Relaxed structures from a DFT study of CH3C adsorbed on Rh(111)

They can include metastable forms and reference structures, such as a clean host or a free molecule. Learned potentials proposed many of the starting structures, and made any amorphous part.

A slab (C2H3Rh64), relaxed in rev-vdW-DF2 with the first 32 atoms held:
69
Lattice="10.7803 0 0 -5.3901 9.336 0 0 0 22.5" pbc="T T F"
Rh 0 1.556 6
Rh 2.695 1.556 6
Rh 5.39 1.556 6
Rh 8.085 1.556 6
Rh -1.347 3.89 6
Rh 1.347 3.89 6
Rh 4.043 3.89 6
Rh 6.738 3.89 6
Rh -2.695 6.224 6
Rh 0 6.224 6
Rh 2.695 6.224 6
Rh 5.39 6.224 6
Rh -4.043 8.558 6
Rh -1.348 8.558 6
Rh 1.348 8.558 6
Rh 4.043 8.558 6
Rh 1.347 0.778 8.2
Rh 4.043 0.778 8.2
Rh 6.738 0.778 8.2
Rh 9.433 0.778 8.2
Rh 0 3.112 8.2
Rh 2.695 3.112 8.2
Rh 5.39 3.112 8.2
Rh 8.085 3.112 8.2
Rh -1.347 5.446 8.2
Rh 1.347 5.446 8.2
Rh 4.043 5.446 8.2
Rh 6.738 5.446 8.2
Rh -2.695 7.78 8.2
Rh 0 7.78 8.2
Rh 2.695 7.78 8.2
Rh 5.39 7.78 8.2
Rh -0.002 0.004 10.366
Rh 2.701 0.005 10.37
Rh 5.378 0.006 10.363
Rh 8.078 0.004 10.364
Rh 1.351 2.342 10.365
Rh 4.037 2.337 10.359
Rh 6.727 2.341 10.363
Rh 9.428 2.337 10.37
Rh -0.002 4.669 10.363
Rh 2.69 4.661 10.365
Rh 5.389 4.66 10.37
Rh 8.079 4.67 10.363
Rh -1.352 7.006 10.363
Rh 1.343 7.005 10.37
Rh 4.038 7.002 10.366
Rh 6.731 7.006 10.366
Rh -0.002 1.556 12.537
Rh 8.076 1.56 12.538
Rh -1.357 3.893 12.531
Rh 1.302 3.916 12.528
Rh 6.763 3.912 12.53
Rh -2.704 6.229 12.53
Rh -0.007 6.231 12.531
Rh 2.694 6.226 12.537
Rh 5.379 6.227 12.536
Rh -1.354 8.525 12.53
Rh -4.051 8.566 12.536
Rh 1.339 8.564 12.538
Rh 4.034 8.563 12.53
Rh 2.654 1.543 12.617
Rh 5.423 1.537 12.615
Rh 4.033 3.932 12.617
C 4.043 2.335 13.794
C 4.034 2.337 15.286
H 4.042 1.305 15.673
H 3.134 2.847 15.667
H 4.923 2.862 15.673

A slab (C2H3Rh64), relaxed in rev-vdW-DF2 with the first 32 atoms held:
69
Lattice="10.7803 0 0 -5.3901 9.336 0 0 0 22.5" pbc="T T F"
Rh 0 1.556 6
Rh 2.695 1.556 6
Rh 5.39 1.556 6
Rh 8.085 1.556 6
Rh -1.347 3.89 6
Rh 1.347 3.89 6
Rh 4.043 3.89 6
Rh 6.738 3.89 6
Rh -2.695 6.224 6
Rh 0 6.224 6
Rh 2.695 6.224 6
Rh 5.39 6.224 6
Rh -4.043 8.558 6
Rh -1.348 8.558 6
Rh 1.348 8.558 6
Rh 4.043 8.558 6
Rh 1.347 0.778 8.2
Rh 4.043 0.778 8.2
Rh 6.738 0.778 8.2
Rh 9.433 0.778 8.2
Rh 0 3.112 8.2
Rh 2.695 3.112 8.2
Rh 5.39 3.112 8.2
Rh 8.085 3.112 8.2
Rh -1.347 5.446 8.2
Rh 1.347 5.446 8.2
Rh 4.043 5.446 8.2
Rh 6.738 5.446 8.2
Rh -2.695 7.78 8.2
Rh 0 7.78 8.2
Rh 2.695 7.78 8.2
Rh 5.39 7.78 8.2
Rh 2.695 0.004 10.366
Rh 5.391 0.007 10.374
Rh 8.076 0.005 10.372
Rh 10.771 0.006 10.366
Rh -1.346 2.34 10.353
Rh 1.343 2.34 10.37
Rh 4.03 2.341 10.351
Rh 6.732 2.33 10.374
Rh -0.002 4.669 10.369
Rh 2.688 4.669 10.37
Rh 5.387 4.666 10.366
Rh 8.08 4.666 10.367
Rh -1.348 7.007 10.367
Rh 1.343 6.998 10.353
Rh 4.032 7.007 10.366
Rh 6.731 7.006 10.36
Rh -0.023 1.559 12.53
Rh 2.702 1.558 12.53
Rh -1.363 3.882 12.528
Rh 1.341 3.894 12.537
Rh 4.044 3.883 12.53
Rh 6.727 3.937 12.537
Rh -2.695 6.224 12.529
Rh -0.001 6.241 12.528
Rh 2.681 6.242 12.53
Rh 5.38 6.227 12.528
Rh -1.393 8.544 12.537
Rh 4.073 8.54 12.539
Rh -4.05 8.565 12.528
Rh 5.37 1.568 12.647
Rh 8.085 1.559 12.637
Rh 1.345 8.556 12.637
C 6.724 0.786 13.868
C 6.724 0.785 15.356
H 5.831 0.266 15.741
H 7.619 0.27 15.744
H 6.721 1.816 15.744
